Relaxed surfaces of Ba2Sr4C9 (C2/m)

Miller indices refer to the conventional cell with roughly a = 5.9 Å, b = 17.4 Å, c = 5.6 Å, beta = 105.0°. A slab's termination, or an adsorbate's site, needn't be the most stable one. Unless it was free, the lattice is the bulk crystal's, which may come from another functional.

A (001) slab with O added as an adsorbate (4 Ba, 18 C, 1 O and 8 Sr atoms), relaxed in r2SCAN with the first 15 atoms held:
31
Lattice="5.9333 0 0 2.9667 8.6845 0 0 0 24.222" pbc="T T F"
Ba 0.768 0 6.399
Sr 3.757 2.921 6.837
Sr 6.724 5.763 6.837
C 3.651 0 6.961
C 6.609 2.917 7.174
C 3.643 5.767 7.174
C 4.438 0 8.046
C 1.498 2.961 8.22
C 4.464 5.723 8.22
C 5.16 0 9.167
C 2.298 2.988 9.301
C 5.264 5.697 9.301
Ba 2.158 0 9.569
Sr 5.228 2.911 9.718
Sr 2.262 5.773 9.718
Sr 2.379 2.923 12.007
Sr 5.37 5.757 12.019
Ba 8.445 8.681 12.27
C 5.293 3 12.449
C 2.331 5.709 12.395
C 2.512 0.042 12.462
C 6.108 2.975 13.522
C 3.111 5.785 13.481
C 6.014 8.663 13.652
C 3.909 5.903 14.542
C 6.926 2.934 14.569
C 3.839 0.114 14.781
Sr 3.862 3.057 14.904
Sr 6.829 5.87 14.987
Ba 1.036 0 15.573
O 6.53 8.048 15.979

A (001) slab with O added as an adsorbate (4 Ba, 18 C, 1 O and 8 Sr atoms), relaxed in r2SCAN with the first 15 atoms held:
31
Lattice="5.9333 0 0 2.9667 8.6845 0 0 0 24.222" pbc="T T F"
Ba 0.768 0 6.399
Sr 3.757 2.921 6.837
Sr 6.724 5.763 6.837
C 3.651 0 6.961
C 6.609 2.917 7.174
C 3.643 5.767 7.174
C 4.438 0 8.046
C 1.498 2.961 8.22
C 4.464 5.723 8.22
C 5.16 0 9.167
C 2.298 2.988 9.301
C 5.264 5.697 9.301
Ba 2.158 0 9.569
Sr 5.228 2.911 9.718
Sr 2.262 5.773 9.718
Sr 2.4 2.868 12.042
Sr 5.406 5.781 12.119
Ba 5.443 0.03 12.178
C 2.344 5.702 12.322
C 5.299 3.005 12.423
C 2.423 0.044 12.558
C 3.011 5.74 13.441
C 6.083 3.038 13.512
C 3.148 0.017 13.677
C 3.868 5.902 14.507
C 6.886 3.078 14.576
C 6.901 8.672 14.763
Sr 3.867 3.147 15.02
Sr 7.026 5.83 15.208
Ba 0.924 0.038 15.363
O 3.451 5.483 15.831

A (001) slab with O added as an adsorbate (4 Ba, 18 C, 1 O and 8 Sr atoms, net moment 0.7 μB), relaxed in r2SCAN with the first 15 atoms held:
31
Lattice="5.9333 0 0 2.9667 8.6845 0 0 0 24.222" pbc="T T F"
Ba 0.768 0 6.399
Sr 3.757 2.921 6.837
Sr 6.724 5.763 6.837
C 3.651 0 6.961
C 6.609 2.917 7.174
C 3.643 5.767 7.174
C 4.438 0 8.046
C 1.498 2.961 8.22
C 4.464 5.723 8.22
C 5.16 0 9.167
C 2.298 2.988 9.301
C 5.264 5.697 9.301
Ba 2.158 0 9.569
Sr 5.228 2.911 9.718
Sr 2.262 5.773 9.718
Sr 5.35 5.791 12.129
Sr 2.39 2.921 12.235
C 5.329 2.996 12.338
C 2.293 5.759 12.343
C 5.351 8.575 12.254
Ba 5.432 0.048 12.808
C 2.65 0.384 13.453
C 5.957 3.103 13.515
C 3.004 5.805 13.472
C 3.055 0.985 14.55
C 3.735 5.925 14.576
C 6.602 3.219 14.66
Sr 3.944 3.288 15.316
Sr 6.89 5.81 15.295
Ba 4.4 8.142 16.476
O 6.199 7 17.035

A (001) slab with S added as an adsorbate (4 Ba, 18 C, 1 S and 8 Sr atoms), relaxed in r2SCAN with the first 15 atoms held:
31
Lattice="5.9333 0 0 2.9667 8.6845 0 0 0 24.222" pbc="T T F"
Ba 0.768 0 6.399
Sr 3.757 2.921 6.837
Sr 6.724 5.763 6.837
C 3.651 0 6.961
C 6.609 2.917 7.174
C 3.643 5.767 7.174
C 4.438 0 8.046
C 1.498 2.961 8.22
C 4.464 5.723 8.22
C 5.16 0 9.167
C 2.298 2.988 9.301
C 5.264 5.697 9.301
Ba 2.158 0 9.569
Sr 5.228 2.911 9.718
Sr 2.262 5.773 9.718
Sr 5.355 5.826 12.02
Sr 2.455 2.908 12.091
Ba 8.41 8.654 12.164
C 5.298 3.004 12.412
C 2.32 5.71 12.397
C 5.403 8.681 12.499
C 6.018 2.971 13.491
C 3.113 5.711 13.484
C 3.134 0.026 13.635
C 1.061 2.877 14.445
C 3.924 5.731 14.537
C 3.905 0.061 14.73
Sr 6.82 5.845 14.968
Sr 3.801 2.998 15.26
Ba 0.901 0.046 15.372
S 6.719 3.132 16.246

A (001) slab with S added as an adsorbate (4 Ba, 18 C, 1 S and 8 Sr atoms), relaxed in r2SCAN with the first 15 atoms held:
31
Lattice="5.9333 0 0 2.9667 8.6845 0 0 0 24.222" pbc="T T F"
Ba 0.768 0 6.399
Sr 3.757 2.921 6.837
Sr 6.724 5.763 6.837
C 3.651 0 6.961
C 6.609 2.917 7.174
C 3.643 5.767 7.174
C 4.438 0 8.046
C 1.498 2.961 8.22
C 4.464 5.723 8.22
C 5.16 0 9.167
C 2.298 2.988 9.301
C 5.264 5.697 9.301
Ba 2.158 0 9.569
Sr 5.228 2.911 9.718
Sr 2.262 5.773 9.718
Sr 2.403 2.957 12.047
Sr 5.368 5.73 12.045
Ba 5.498 0.002 12.174
C 5.287 2.97 12.428
C 2.318 5.72 12.427
C 2.46 0.002 12.456
C 6.086 2.949 13.508
C 3.119 5.743 13.505
C 3.07 0.005 13.599
C 4.021 0.008 14.583
C 6.905 2.91 14.559
C 3.937 5.784 14.556
Sr 3.877 2.904 15.026
Sr 6.843 5.788 15.024
Ba 0.834 0.006 15.507
S 3.774 0 16.397

A (001) slab with S added as an adsorbate (4 Ba, 18 C, 1 S and 8 Sr atoms), relaxed in r2SCAN with the first 15 atoms held:
31
Lattice="5.9333 0 0 2.9667 8.6845 0 0 0 24.222" pbc="T T F"
Ba 0.768 0 6.399
Sr 3.757 2.921 6.837
Sr 6.724 5.763 6.837
C 3.651 0 6.961
C 6.609 2.917 7.174
C 3.643 5.767 7.174
C 4.438 0 8.046
C 1.498 2.961 8.22
C 4.464 5.723 8.22
C 5.16 0 9.167
C 2.298 2.988 9.301
C 5.264 5.697 9.301
Ba 2.158 0 9.569
Sr 5.228 2.911 9.718
Sr 2.262 5.773 9.718
Sr 2.401 2.921 12.016
Sr 5.404 5.643 12.062
C 2.315 0.238 12.443
C 2.26 5.73 12.367
C 5.323 2.976 12.56
Ba 5.172 0.086 12.704
C 5.083 7.999 13.329
C 3.077 5.835 13.366
C 6.187 3.129 13.582
C 4.947 7.103 14.345
C 3.923 5.993 14.429
C 7.022 3.291 14.603
Sr 4.064 3.333 15.059
Sr 7.15 6.078 15.301
Ba 1.513 0.687 15.829
S 4.499 0.422 16.053

A (001) slab (4 Ba, 18 C and 8 Sr atoms), relaxed in r2SCAN with the first 15 atoms held:
30
Lattice="5.9333 0 0 2.9667 8.6845 0 0 0 24.222" pbc="T T F"
Ba 0.768 0 6.399
Sr 3.757 2.921 6.837
Sr 6.724 5.763 6.837
C 3.651 0 6.961
C 6.609 2.917 7.174
C 3.643 5.767 7.174
C 4.438 0 8.046
C 1.498 2.961 8.22
C 4.464 5.723 8.22
C 5.16 0 9.167
C 2.298 2.988 9.301
C 5.264 5.697 9.301
Ba 2.158 0 9.569
Sr 5.228 2.911 9.718
Sr 2.262 5.773 9.718
Sr 2.386 2.909 12.005
Sr 5.352 5.767 12.004
Ba 8.423 8.682 12.151
C 5.31 2.987 12.425
C 2.352 5.696 12.42
C 5.421 8.676 12.559
C 6.113 2.962 13.503
C 3.15 5.721 13.502
C 6.145 8.677 13.68
C 1.004 2.918 14.547
C 3.969 5.765 14.549
C 6.934 8.682 14.763
Sr 3.856 2.926 14.887
Sr 6.821 5.773 14.882
Ba 3.879 8.682 15.328
